Relaxed point defects in LiPrTiO4 (P4/nmm)

Each is one defect in a periodic cell, named by the atoms that it adds and removes. Nearby atoms may have rearranged, and its site needn't be the most stable one. Unless it was free, the lattice is the bulk crystal's, which may come from another functional.

Pr in place of one O atom (Li16O63Pr17Ti16, charge +4, atomic moments summing to 0.6 μB), relaxed in r2SCAN:
112
Lattice="7.4502 7.4502 0 -7.4502 7.4502 0 0 0 12.2077" pbc="T T T"
Li 2.781 4.704 0.002
Li -2.755 6.547 0.049
Li 0.934 6.549 0.004
Li 0.935 10.215 0.005
Li 2.781 12.059 0.003
Li -0.881 4.663 0.088
Li 4.666 6.564 0.059
Li -2.754 10.215 0.051
Li 4.665 10.199 0.059
Li -0.88 12.1 0.089
O -0.818 2.68 0.826
O 2.79 6.529 0.757
O -0.912 6.551 0.772
O 6.633 6.636 0.826
O -4.75 6.703 0.833
O -4.755 10.063 0.833
O -0.908 10.21 0.773
O 2.787 10.233 0.758
Pr 0.88 0.931 1.383
Ti -0.9 6.563 2.542
Ti 2.764 6.562 2.526
Ti -0.9 10.199 2.542
Ti 2.763 10.2 2.527
Ti -1.02 2.859 2.637
Ti 2.857 2.93 2.631
Ti -4.592 6.382 2.63
Ti 6.431 6.454 2.637
O -0.92 4.676 3.017
O 0.938 6.516 3.043
O 4.636 6.51 3.046
O -2.802 6.609 3.038
O 2.805 8.381 3.028
O -2.803 10.151 3.034
O 0.938 10.245 3.046
O 4.636 10.252 3.045
O -0.92 12.087 3.016
O -0.912 0.931 3.077
O 0.981 2.655 3.068
O 2.793 4.687 3.071
O -6.469 6.658 3.067
O -0.899 8.381 3.094
O 2.793 12.075 3.07
Pr -2.768 4.663 4.729
Pr 0.914 4.682 4.73
Pr 0.963 8.379 4.727
Pr 4.621 8.383 4.734
Pr -2.768 12.095 4.729
Pr 0.914 12.084 4.729
Pr -2.738 8.383 4.78
Pr 0.9 0.929 4.884
O -4.641 6.65 5.109
O -4.644 10.111 5.109
O -0.921 2.832 5.174
O -0.93 6.455 5.187
O 2.804 6.546 5.186
O 2.801 10.217 5.186
O -0.929 10.309 5.186
O -0.925 13.93 5.173
O 4.622 4.643 7.04
O -2.828 4.672 7.04
O 0.895 8.382 7.041
O 0.983 4.615 7.074
O -2.723 8.38 7.099
O 4.717 8.38 7.093
O 0.983 12.145 7.074
O 0.863 0.932 7.253
Pr 2.803 10.255 7.55
Pr -0.971 2.829 7.603
Pr 2.85 2.861 7.581
Pr -4.604 6.452 7.581
Pr -0.924 6.535 7.56
Pr 2.799 6.507 7.55
Pr 6.483 6.485 7.603
Pr -0.928 10.228 7.559
O -4.612 8.382 9.15
O 2.773 8.382 9.139
O -2.796 2.808 9.217
O -4.637 4.643 9.242
O -0.934 4.669 9.2
O 2.814 4.67 9.243
O -2.787 6.505 9.226
O 0.939 6.545 9.161
O 4.655 6.505 9.216
O -0.905 8.382 9.204
O 0.939 10.219 9.159
O -2.788 10.258 9.226
O -0.933 12.095 9.201
O 0.949 2.832 9.297
O 6.498 8.381 9.333
O 0.949 13.931 9.299
Ti -6.487 8.382 9.435
Ti 0.938 4.736 9.669
Ti -2.731 8.382 9.66
Ti 0.939 8.382 9.697
Ti 4.583 8.381 9.656
Ti 0.938 12.027 9.67
Ti -2.782 4.656 9.768
Ti -2.782 12.107 9.768
O -6.465 8.384 11.309
O -2.718 8.381 11.448
O 4.584 8.38 11.446
Li 0.981 2.874 11.535
O 0.935 4.731 11.46
O 0.952 8.384 11.477
Li 6.453 8.382 11.468
O 0.937 12.031 11.461
Li 0.981 13.89 11.534
O -2.773 4.656 11.559
O -2.773 12.108 11.56
Li -4.5 8.382 11.824
Li -0.898 8.381 12.179
Li 2.782 8.382 12.199

Pr in place of one Li atom (Li15O64Pr17Ti16, charge +2), loosely relaxed in r2SCAN:
112
Lattice="7.4502 7.4502 0 -7.4502 7.4502 0 0 0 12.2077" pbc="T T T"
Li -0.93 4.655 0.01
Li 2.794 8.379 0.002
Li -0.93 12.105 0.008
Li -0.826 8.379 0.103
Li 6.414 8.378 0.105
O 2.796 6.519 0.733
O 2.792 10.239 0.733
O -0.958 2.822 0.765
O 2.797 3.054 0.779
O -4.657 6.253 0.779
O -0.903 6.483 0.766
O -0.901 10.274 0.767
O -0.961 13.934 0.767
Ti 2.795 6.536 2.518
Ti 2.794 10.222 2.518
Ti -0.939 2.795 2.553
Ti 2.794 2.881 2.612
Ti -4.657 6.426 2.613
Ti -0.922 6.513 2.555
Ti 6.51 6.513 2.555
O -4.656 8.379 2.592
Ti -0.921 10.245 2.555
O -0.908 0.929 3.003
O 0.932 6.523 3.019
O 4.657 6.523 3.02
O -0.953 8.379 3.003
O 2.793 8.379 2.999
O 0.932 10.235 3.02
O 4.657 10.235 3.018
O 0.94 2.802 3.053
O -0.93 4.654 3.054
O 2.795 4.698 3.107
O -2.802 6.506 3.051
O -2.802 10.252 3.053
O -0.932 12.104 3.055
O 2.793 12.059 3.107
O 0.94 13.957 3.053
Pr -2.78 4.627 4.685
Pr 0.92 4.682 4.688
Pr 4.669 4.686 4.688
Pr -6.516 8.38 4.687
Pr -2.792 8.375 4.688
Pr 0.941 8.38 4.678
Pr 4.644 8.378 4.676
Pr 0.918 12.074 4.686
O -4.658 6.63 5.092
O -4.652 10.125 5.091
O -0.936 2.773 5.167
O -0.925 6.531 5.165
O 2.791 6.548 5.17
O 6.518 6.536 5.166
O -0.931 10.225 5.166
O 2.796 10.212 5.17
O -2.816 4.65 7.04
O 0.951 4.657 7.041
O 4.637 4.654 7.04
O 0.96 8.378 7.034
O 4.631 8.38 7.034
O 0.955 12.102 7.04
O -6.411 8.379 7.12
O -2.902 8.382 7.12
Pr -0.958 2.814 7.521
Pr 2.789 2.792 7.52
Pr -4.654 6.519 7.519
Pr -0.904 6.497 7.518
Pr 2.797 6.527 7.525
Pr 6.488 6.492 7.52
Pr 2.793 10.227 7.526
Pr -0.897 10.263 7.519
O -0.931 4.655 9.147
O -0.885 8.38 9.092
O 6.474 8.378 9.092
O -0.931 12.104 9.148
O 0.92 2.784 9.164
O 2.794 4.633 9.201
O -4.655 4.674 9.201
O -2.782 6.523 9.161
O 0.938 6.518 9.188
O 4.651 6.517 9.189
O 2.795 8.378 9.201
O -2.782 10.235 9.159
O 0.939 10.241 9.189
O 4.651 10.24 9.189
O 0.921 13.973 9.159
Ti 0.842 0.928 9.587
O -4.655 8.38 9.599
Ti -2.703 8.379 9.588
Ti -2.788 4.643 9.652
Ti 0.927 4.665 9.65
Ti 4.661 4.665 9.651
Ti 0.953 8.379 9.688
Ti 4.636 8.379 9.688
Ti 0.928 12.093 9.651
O 0.667 0.924 11.423
O -2.756 4.627 11.44
O 0.896 4.681 11.439
O -2.527 8.379 11.423
O -2.757 12.133 11.439
O 0.897 12.076 11.439
O 0.936 8.38 11.472
O 4.653 8.378 11.472
Li 2.792 4.754 12.108
Li 2.793 12.003 12.107
Li 0.734 2.964 12.178
Li -2.6 6.338 12.19
Li 0.932 6.516 12.206
Li 4.657 6.514 12.205
Pr -4.655 8.379 12.206
Li 0.931 10.243 12.205
Li 4.656 10.243 12.205
Li -2.602 10.42 12.192
Li 0.739 13.793 12.187

Pr in place of one Ti atom (Li16O64Pr17Ti15, charge -1), loosely relaxed in r2SCAN:
112
Lattice="7.4502 7.4502 0 -7.4502 7.4502 0 0 0 12.2077" pbc="T T T"
O -6.519 8.379 0.067
Li 0.931 2.791 0.432
Li -4.653 8.38 0.428
Li 6.515 8.379 0.43
Li 0.931 13.962 0.427
O -0.95 6.503 0.701
O 2.81 6.505 0.7
O -0.946 10.26 0.699
O 2.806 10.258 0.7
O -1.033 2.896 0.793
O 2.893 2.894 0.792
O -4.553 6.417 0.792
O 6.414 6.414 0.792
Ti -0.932 6.519 2.489
Ti 2.793 6.52 2.488
Ti -0.931 10.243 2.488
Ti 2.792 10.243 2.488
Ti -0.965 2.826 2.566
Ti 2.826 2.826 2.565
Ti -4.624 6.486 2.565
Ti 6.485 6.485 2.565
O 0.931 2.818 2.939
O -4.632 8.381 2.936
O -0.93 8.381 2.949
O 6.493 8.38 2.933
O 0.93 13.943 2.936
O -0.94 4.682 3.041
O 2.801 4.682 3.039
O -2.769 6.51 3.046
O 0.93 6.521 2.95
O 4.63 6.511 3.045
O 2.79 8.381 2.951
O 0.93 10.241 2.954
O -2.769 10.251 3.041
O 4.629 10.251 3.041
O -0.94 12.08 3.041
O 2.801 12.08 3.039
Pr 0.928 0.927 4.605
Pr 0.934 4.694 4.648
Pr -2.756 8.383 4.65
Pr 0.925 8.379 4.65
Pr 4.624 8.383 4.649
Pr 0.935 12.072 4.648
Pr -2.798 4.653 4.671
Pr 4.651 4.654 4.67
O -0.931 2.794 5.101
O -4.658 6.521 5.101
O -0.9 6.548 5.133
O 2.76 6.554 5.133
O -4.657 10.24 5.1
O -0.901 10.216 5.134
O 2.762 10.209 5.134
O -0.931 13.966 5.102
O 0.933 0.937 6.91
O -2.792 4.659 7.014
O 0.929 4.748 6.969
O 4.659 4.658 7.014
O -2.7 8.379 6.97
O 0.934 8.383 7.016
O 4.557 8.379 6.97
O 0.928 12.009 6.969
Pr -0.936 2.795 7.498
Pr 2.797 2.8 7.497
Pr -4.652 6.512 7.498
Pr -0.913 6.541 7.513
Pr 2.775 6.534 7.514
Pr 6.513 6.519 7.499
Pr -0.912 10.22 7.515
Pr 2.774 10.228 7.514
O 0.93 2.927 9.021
O -4.523 8.381 9.019
O 6.384 8.382 9.021
O 0.931 13.835 9.017
O -0.935 4.672 9.164
O 2.796 4.672 9.166
O -2.778 6.515 9.167
O 0.93 6.534 9.195
O 4.64 6.516 9.167
O -0.916 8.381 9.2
O 2.778 8.382 9.199
O -2.779 10.247 9.166
O 0.931 10.228 9.197
O 4.64 10.247 9.166
O -0.935 12.091 9.164
O 2.797 12.09 9.166
Ti -2.794 4.656 9.645
Ti 4.655 4.656 9.645
Ti 0.93 4.669 9.68
Ti -2.783 8.381 9.678
Ti 0.931 8.381 9.71
Ti 4.644 8.381 9.679
Ti 0.931 12.094 9.679
Pr 0.93 0.93 10.089
O -2.793 4.657 11.431
O 4.656 4.656 11.43
O 0.929 4.601 11.48
O -2.853 8.381 11.478
O 0.932 8.382 11.503
O 4.712 8.38 11.479
O 0.929 12.163 11.479
Li -2.788 2.807 12.157
Li 2.806 4.65 12.158
Li -4.642 4.662 12.158
Li -0.946 4.65 12.159
Li -2.8 6.505 12.155
Li 0.93 6.5 12.203
Li 4.661 6.504 12.155
Li -0.952 8.381 12.201
Li 2.813 8.381 12.201
Li -2.801 10.257 12.156
Li 0.93 10.263 12.2
Li -0.947 12.111 12.157

Ti in place of one O atom (Li16O63Pr16Ti17, charge +2), loosely relaxed in r2SCAN:
112
Lattice="7.4502 7.4502 0 -7.4502 7.4502 0 0 0 12.2077" pbc="T T T"
Li 0.982 6.552 0.023
Li 0.982 10.211 0.026
Li 2.757 4.641 0.086
Li -2.794 6.63 0.136
Li 2.824 8.381 0.055
Li -2.794 10.132 0.133
Li 2.756 12.118 0.086
Li 6.329 8.381 0.197
O -1.002 3.035 0.579
O -1 13.728 0.58
O 2.826 6.507 0.755
O -0.885 6.564 0.754
O -0.885 10.198 0.754
O 2.824 10.253 0.756
O -4.858 6.868 0.868
O -4.857 9.9 0.863
Ti -6.193 8.382 1.717
O -0.91 0.932 2.307
Ti -0.951 2.86 2.353
Ti -0.949 13.904 2.354
Ti -0.855 6.543 2.539
Ti 2.838 6.531 2.538
Ti -0.856 10.219 2.539
Ti 2.837 10.23 2.539
Ti -4.587 6.521 2.676
Ti -4.588 10.241 2.672
O 0.902 2.575 2.959
O -2.746 2.787 3.046
O 2.775 4.642 3.003
O -0.893 4.675 3.047
O 4.705 6.526 3.046
O -2.768 6.626 2.998
O -6.548 6.739 2.961
O 2.843 8.381 3.032
O -2.769 10.135 2.998
O -0.894 12.087 3.046
O 2.774 12.12 3.004
O 0.977 6.523 3.052
O -0.856 8.381 3.081
O 0.976 10.239 3.052
Pr -2.755 4.642 4.665
Pr 0.935 4.642 4.667
Pr 0.995 8.382 4.689
Pr 4.702 8.381 4.698
Pr -2.757 12.12 4.665
Pr 0.936 12.12 4.666
Pr -2.694 8.381 4.753
Pr 0.902 0.933 4.876
O -4.648 6.618 5.04
O -4.649 10.146 5.041
O -0.881 2.648 5.204
O -0.931 6.504 5.196
O 2.823 6.485 5.168
O 6.569 6.666 5.203
O -0.93 10.259 5.195
O 2.821 10.278 5.169
O -2.741 4.616 7.021
O 0.91 4.582 7.035
O 0.966 8.381 7.044
O -2.74 12.147 7.02
O 0.911 12.183 7.033
O -2.86 8.383 7.096
O 4.629 8.382 7.065
O -6.403 8.382 7.175
Pr 2.842 6.522 7.537
Pr 2.842 10.241 7.537
Pr -0.949 2.823 7.606
Pr -4.675 6.548 7.573
Pr -0.901 6.503 7.556
Pr -4.675 10.216 7.572
Pr -0.902 10.26 7.556
Pr -0.948 13.94 7.607
O 2.8 4.631 9.141
O -4.65 4.682 9.141
O -2.798 6.536 9.134
O -2.798 10.227 9.136
O 0.97 6.524 9.163
O -0.899 8.382 9.184
O 2.821 8.382 9.189
O 6.509 8.381 9.189
O 0.97 10.24 9.16
O -2.791 2.82 9.294
O 0.915 2.792 9.305
O -0.931 4.693 9.269
O 4.659 6.494 9.291
O -0.931 12.071 9.268
O 0.914 13.97 9.306
O -4.68 8.382 9.419
Ti -2.817 4.704 9.723
Ti 0.952 4.688 9.696
Ti -2.748 8.381 9.675
Ti 0.969 8.382 9.682
Ti 4.65 8.381 9.736
Ti -2.817 12.06 9.723
Ti 0.952 12.075 9.696
Ti 0.875 0.931 9.781
O 0.992 4.726 11.475
O -2.903 4.82 11.501
O -2.711 8.379 11.462
O 0.979 8.384 11.463
O 4.633 8.379 11.512
O -2.901 11.947 11.501
O 0.991 12.033 11.476
O 0.8 0.93 11.635
Li -4.598 8.381 11.796
Li 0.785 2.892 11.992
Li 0.785 13.869 11.993
Li -2.836 2.878 12.099
Li -0.959 4.815 12.098
Li 4.616 6.434 12.101
Li -0.959 11.948 12.099
Li -0.867 8.381 12.178

Ti in place of one O atom (Li16O63Pr16Ti17, charge +4), loosely relaxed in r2SCAN:
112
Lattice="7.4502 7.4502 0 -7.4502 7.4502 0 0 0 12.2077" pbc="T T T"
Li 2.762 4.694 0.047
Li 2.801 8.382 0
Li 6.354 8.382 0.039
Li 2.761 12.068 0.045
Li -2.766 6.613 0.122
Li -2.767 10.147 0.12
O -0.94 2.889 0.654
O 2.807 6.53 0.743
O 2.805 10.233 0.744
O -0.939 13.879 0.654
O -0.879 6.558 0.756
O -0.879 10.204 0.756
O -4.874 6.935 0.946
O -4.874 9.822 0.946
Ti -6.215 8.381 1.616
Ti -1.009 2.85 2.432
Ti 6.442 6.464 2.432
Ti 2.801 6.549 2.514
Ti -0.849 6.55 2.527
Ti -0.849 10.213 2.526
Ti 2.801 10.214 2.515
O 6.489 8.382 2.604
Ti -4.571 6.48 2.74
Ti -4.571 10.282 2.74
O 0.933 2.459 2.887
O -6.518 6.853 2.888
O -2.786 2.827 3.033
O -0.855 4.649 3.019
O 2.756 4.64 2.976
O 0.972 6.527 3.049
O 4.665 6.486 3.033
O -2.755 6.608 2.99
O 2.843 8.381 3.025
O -2.755 10.155 2.99
O 0.972 10.236 3.05
O -0.854 12.115 3.017
O 2.756 12.122 2.978
O -0.859 8.382 3.07
Pr -2.736 4.634 4.696
Pr 0.933 4.681 4.713
Pr 0.995 8.382 4.715
Pr 4.679 8.382 4.696
Pr -2.735 12.129 4.695
Pr 0.932 12.082 4.712
Pr -2.672 8.381 4.763
Pr 0.838 0.932 4.851
O -4.671 6.654 4.927
O -4.67 10.109 4.926
O -0.9 2.717 5.162
O -0.922 6.482 5.186
O 2.811 6.481 5.169
O 6.55 6.597 5.161
O -0.922 10.282 5.185
O 2.811 10.281 5.169
O -2.776 4.646 7.016
O 0.945 4.567 7.047
O -2.775 12.118 7.016
O 0.943 12.199 7.047
O -2.853 8.382 7.075
O 0.95 8.38 7.05
O 4.663 8.382 7.053
O -6.44 8.382 7.166
Pr -0.948 2.812 7.61
Pr -4.665 6.544 7.591
Pr -0.909 6.506 7.566
Pr 2.837 6.51 7.555
Pr 6.502 6.502 7.609
Pr -4.665 10.22 7.591
Pr -0.91 10.257 7.565
Pr 2.837 10.254 7.554
O 2.804 4.628 9.177
O -4.646 4.685 9.178
O -0.93 4.681 9.246
O -2.795 6.532 9.159
O 0.963 6.52 9.168
O -0.905 8.382 9.178
O 2.817 8.382 9.175
O 6.516 8.382 9.215
O -2.796 10.231 9.16
O 0.963 10.244 9.164
O -0.931 12.083 9.246
O -2.787 2.82 9.277
O 0.922 2.789 9.314
O 4.663 6.494 9.277
O 0.921 13.974 9.315
O -4.67 8.382 9.373
Ti -2.806 4.696 9.74
Ti 0.949 4.692 9.698
Ti -2.741 8.381 9.686
Ti 0.964 8.383 9.671
Ti 4.642 8.381 9.718
Ti -2.807 12.068 9.74
Ti 0.948 12.07 9.697
Ti 0.895 0.931 9.751
O 0.974 4.717 11.484
O -2.866 4.776 11.53
O -2.713 8.378 11.472
O 0.967 8.385 11.451
O 4.621 8.38 11.497
O -2.867 11.987 11.531
O 0.972 12.042 11.483
O 0.848 0.929 11.628
Li -4.571 8.379 11.817
Li 0.807 2.897 11.934
Li 0.807 13.863 11.933
Li -2.83 2.838 12.116
Li 4.62 6.475 12.116
Li -0.94 4.758 12.161
Li 0.963 6.556 12.188
Li -0.868 8.381 12.163
Li 0.962 10.208 12.19
Li -0.941 12.005 12.162

Ti in place of one O atom (Li16O63Pr16Ti17, charge +6), loosely relaxed in r2SCAN:
112
Lattice="7.4502 7.4502 0 -7.4502 7.4502 0 0 0 12.2077" pbc="T T T"
Li -0.931 4.654 0.095
Li -0.934 12.104 0.096
O 2.79 2.934 0.427
O -4.655 6.369 0.397
O 2.793 6.456 0.666
O 2.795 10.301 0.662
O -0.885 2.743 0.775
O -0.976 6.563 0.774
O 6.561 6.565 0.775
O -0.974 10.193 0.776
Ti -4.646 6.159 2.14
Ti 2.782 3.14 2.174
Ti 2.789 6.547 2.411
Ti 2.799 10.212 2.407
Ti -0.979 2.751 2.517
Ti -0.879 6.559 2.516
Ti 6.452 6.559 2.517
Ti -0.869 10.201 2.518
O 0.928 6.512 2.95
O -6.038 7.079 2.941
O 2.794 8.38 2.854
O -0.928 12.107 2.95
O 1.351 2.294 2.978
O -2.791 2.799 2.95
O -0.935 4.657 2.951
O 4.653 6.514 2.951
O -3.235 7.038 2.95
O -3.257 9.7 2.97
O 0.934 10.246 2.95
O 2.798 4.713 3.099
O -0.876 8.381 3.101
O 6.463 8.378 3.101
O 2.788 12.049 3.086
Ti -4.654 8.349 3.771
Pr -2.757 4.6 4.716
Pr 0.885 4.716 4.711
Pr 4.703 4.72 4.714
Pr 1.085 8.378 4.663
Pr 4.504 8.386 4.663
Pr 0.893 12.043 4.719
Pr 0.404 0.946 5.081
O -0.887 2.925 5.13
O -0.988 6.389 5.123
O 2.794 6.626 5.142
Pr -2.267 8.386 5.082
O 2.792 10.142 5.142
O -0.983 10.377 5.123
O -0.866 13.837 5.116
O -4.641 7.066 5.161
O -4.671 9.629 5.173
O 1.055 4.644 6.987
O 4.535 4.645 6.987
O -2.918 4.663 6.994
O 0.767 8.38 6.954
O 4.817 8.378 6.955
O 1.053 12.113 6.995
O 0.775 0.929 7.27
O -2.638 8.381 7.271
Pr 2.793 6.477 7.579
Pr 2.792 10.283 7.581
Pr -0.983 2.793 7.659
Pr 2.792 2.803 7.656
Pr -4.655 6.502 7.659
Pr -0.886 6.517 7.658
Pr 6.473 6.519 7.656
Pr -0.883 10.245 7.66
O 2.793 8.379 9.119
O 0.918 2.815 9.235
O -0.931 4.655 9.155
O -2.781 6.495 9.239
O 0.952 6.519 9.206
O 4.635 6.518 9.205
O -4.657 8.38 9.198
O 0.952 10.24 9.207
O 4.633 10.24 9.207
O -2.782 10.267 9.235
O -0.933 12.107 9.156
O 0.918 13.945 9.237
O 2.793 4.647 9.33
O -4.657 4.663 9.337
O -0.882 8.381 9.292
O 6.468 8.38 9.293
Ti 0.903 0.93 9.674
Ti -2.773 4.639 9.743
Ti 0.911 4.67 9.743
Ti -2.767 8.382 9.674
Ti 4.621 8.378 9.749
Ti -2.776 12.121 9.745
Ti 0.908 12.09 9.744
Ti 0.965 8.38 9.75
O 0.921 0.931 11.451
O -2.699 4.607 11.507
O 0.84 4.701 11.508
O -2.786 8.384 11.451
O 0.964 8.381 11.526
O 4.62 8.378 11.525
O 0.836 12.058 11.508
O -2.707 12.151 11.51
Li 2.794 12.021 11.847
Li 2.792 4.729 11.868
Li 0.91 2.789 12.024
Li -2.768 6.521 12.008
Li -4.657 8.383 11.977
Li -2.775 10.24 12.03
Li 0.906 13.971 12.014
Li -0.91 0.929 12.145
Li -0.954 8.38 12.146
Li -2.757 2.778 12.194
Li 0.896 6.53 12.193
Li 4.689 6.53 12.194
Li 2.793 8.378 12.206
Li 0.896 10.229 12.195

Ti in place of one O atom (Li16O63Pr16Ti17, charge +3, atomic moments summing to 1 μB), loosely relaxed in r2SCAN:
112
Lattice="7.4502 7.4502 0 -7.4502 7.4502 0 0 0 12.2077" pbc="T T T"
Li 0.976 6.558 0.013
Li 2.821 8.381 0.015
Li 0.975 10.205 0.015
Li 2.761 4.669 0.072
Li -2.793 6.626 0.135
Li -2.793 10.136 0.133
Li 2.76 12.092 0.071
Li 6.328 8.381 0.2
O -0.992 3.037 0.6
O -0.988 13.725 0.601
O 2.824 6.523 0.753
O -0.886 6.562 0.758
O -0.885 10.2 0.759
O 2.822 10.238 0.753
O -4.85 6.884 0.902
O -4.849 9.876 0.902
Ti -6.192 8.381 1.665
O -0.881 0.932 2.272
Ti -0.973 2.87 2.365
Ti -0.973 13.894 2.366
Ti -0.853 6.545 2.534
Ti 2.829 6.546 2.528
Ti -0.852 10.218 2.534
Ti 2.828 10.216 2.529
Ti -4.581 6.496 2.702
Ti -4.581 10.266 2.702
O 0.902 2.55 2.944
O -6.548 6.765 2.946
O -2.746 2.78 3.033
O -0.881 4.665 3.049
O 2.783 4.652 2.993
O 0.977 6.523 3.042
O 4.705 6.533 3.032
O -2.764 6.612 2.996
O 2.84 8.381 3.046
O -2.764 10.15 2.996
O 0.977 10.239 3.042
O -0.88 12.098 3.049
O 2.782 12.111 2.993
O -0.86 8.382 3.069
Pr -2.749 4.628 4.684
Pr 0.944 4.656 4.688
Pr 0.994 8.382 4.706
Pr 4.687 8.382 4.723
Pr -2.749 12.135 4.683
Pr 0.943 12.106 4.689
Pr -2.689 8.381 4.757
Pr 0.876 0.933 4.867
O -4.661 6.613 5
O -4.661 10.151 5
O -0.905 2.651 5.193
O -0.92 6.506 5.188
O 2.824 6.472 5.172
O 6.546 6.663 5.193
O -0.92 10.256 5.188
O 2.823 10.291 5.173
O -2.737 4.623 7.021
O 0.908 4.57 7.038
O 0.974 8.381 7.047
O -2.737 12.139 7.021
O 0.906 12.196 7.038
O -2.873 8.383 7.081
O 4.62 8.383 7.074
O -6.404 8.382 7.169
Pr -0.948 2.822 7.613
Pr -4.672 6.547 7.581
Pr -0.905 6.505 7.562
Pr 2.837 6.523 7.553
Pr -4.672 10.217 7.581
Pr 2.836 10.241 7.552
Pr -0.905 10.259 7.562
Pr -0.949 13.942 7.613
O 2.799 4.631 9.144
O -4.651 4.683 9.144
O -2.8 6.537 9.137
O -2.801 10.227 9.139
O 0.966 6.524 9.162
O -0.905 8.382 9.177
O 2.819 8.382 9.206
O 6.514 8.382 9.191
O 0.965 10.24 9.16
O -2.788 2.82 9.295
O 0.915 2.79 9.317
O -0.932 4.691 9.273
O 4.662 6.493 9.293
O -0.932 12.073 9.273
O 0.914 13.973 9.318
O -4.681 8.382 9.412
Ti -2.818 4.705 9.725
Ti 0.952 4.692 9.698
Ti -2.749 8.381 9.679
Ti 0.962 8.382 9.68
Ti 4.652 8.381 9.736
Ti -2.818 12.059 9.726
Ti 0.952 12.071 9.698
Ti 0.879 0.931 9.784
O 0.995 4.732 11.479
O -2.901 4.814 11.506
O -2.71 8.379 11.466
O 0.968 8.384 11.462
O 4.644 8.379 11.514
O -2.9 11.952 11.507
O 0.993 12.027 11.479
O 0.807 0.93 11.645
Li -4.585 8.38 11.804
Li 0.786 2.905 11.973
Li 0.787 13.856 11.972
Li -2.828 2.871 12.089
Li -0.956 4.816 12.09
Li 4.624 6.441 12.091
Li -0.956 11.947 12.091
Li -0.872 8.381 12.173

Ti in place of one O atom (Li16O63Pr16Ti17, charge +5, atomic moments summing to 0.8 μB), loosely relaxed in r2SCAN:
112
Lattice="7.4502 7.4502 0 -7.4502 7.4502 0 0 0 12.2077" pbc="T T T"
Li 2.766 4.738 0.005
Li 6.34 8.382 0.022
Li 2.766 12.024 0.003
Li -2.765 6.609 0.136
Li -2.765 10.151 0.134
O -0.91 2.876 0.661
O 2.808 6.552 0.726
O 2.806 10.21 0.727
O -0.909 13.89 0.662
O -0.881 6.557 0.759
O -0.882 10.204 0.76
O -4.885 6.975 0.982
O -4.884 9.788 0.982
Ti -6.252 8.382 1.533
Ti -1 2.847 2.439
Ti 6.451 6.467 2.44
Ti -0.85 6.55 2.524
Ti 2.804 6.574 2.491
Ti -0.85 10.212 2.525
Ti 2.803 10.189 2.491
O 6.487 8.382 2.602
Ti 2.86 2.893 2.777
Ti -4.59 6.419 2.777
O 0.955 2.414 2.9
O -6.495 6.901 2.901
O -2.784 2.827 3.014
O -0.841 4.646 3.026
O 2.76 4.656 2.953
O 0.981 6.533 3.037
O 4.666 6.487 3.013
O -2.767 6.613 2.974
O 2.849 8.381 3.036
O -2.767 10.15 2.975
O 0.981 10.23 3.037
O -0.84 12.118 3.025
O 2.76 12.106 2.953
O -0.85 8.381 3.076
Pr -2.719 4.614 4.704
Pr 0.929 4.722 4.733
Pr 1.001 8.383 4.721
Pr 4.667 8.381 4.705
Pr 0.929 12.038 4.734
Pr -2.719 12.152 4.704
O -4.682 6.705 4.846
Pr -2.649 8.38 4.761
O -4.68 10.058 4.846
Pr 0.778 0.934 4.871
O -0.925 2.719 5.162
O -0.911 6.476 5.183
O 2.809 6.466 5.166
O 6.528 6.594 5.161
O -0.913 10.288 5.182
O 2.81 10.297 5.166
O -2.782 4.66 7.015
O 0.953 8.38 7.046
O -2.781 12.102 7.014
O 0.951 4.556 7.052
O -2.859 8.383 7.063
O 4.658 8.383 7.058
O 0.951 12.212 7.051
O -6.445 8.381 7.182
Pr -0.945 2.821 7.622
Pr -4.664 6.542 7.621
Pr -0.919 6.513 7.576
Pr 2.842 6.514 7.558
Pr -4.666 10.222 7.621
Pr 2.839 10.249 7.558
Pr -0.919 10.25 7.576
Pr -0.948 13.943 7.622
O -0.931 0.931 9.216
O 2.805 4.633 9.188
O -4.645 4.68 9.189
O -0.931 4.684 9.247
O -2.798 6.532 9.171
O 0.962 6.522 9.159
O -0.91 8.382 9.179
O 2.816 8.382 9.187
O -2.799 10.231 9.172
O 0.961 10.242 9.156
O -0.931 12.08 9.247
O -2.784 2.821 9.276
O 0.921 2.79 9.339
O 4.666 6.492 9.275
O 0.919 13.972 9.339
O -4.671 8.382 9.378
Ti 0.895 0.931 9.748
Ti 0.948 4.702 9.701
Ti -2.739 8.381 9.698
Ti 0.96 8.382 9.67
Ti 4.64 8.381 9.717
Ti 0.948 12.06 9.701
Ti -2.804 4.695 9.751
Ti -2.805 12.068 9.751
O 0.955 8.385 11.447
O 0.972 4.732 11.485
O -2.859 4.767 11.541
O -2.711 8.378 11.482
O 4.626 8.38 11.493
O -2.86 11.996 11.541
O 0.97 12.026 11.485
O 0.845 0.929 11.645
Li -4.556 8.38 11.818
Li 0.803 2.912 11.898
Li 0.803 13.849 11.898
Li -2.815 2.83 12.122
Li 4.636 6.482 12.123
Li -0.935 4.758 12.171
Li 0.952 6.566 12.19
Li -0.872 8.381 12.167
Li 2.798 8.382 12.159
Li 0.951 10.198 12.193
Li -0.936 12.005 12.172
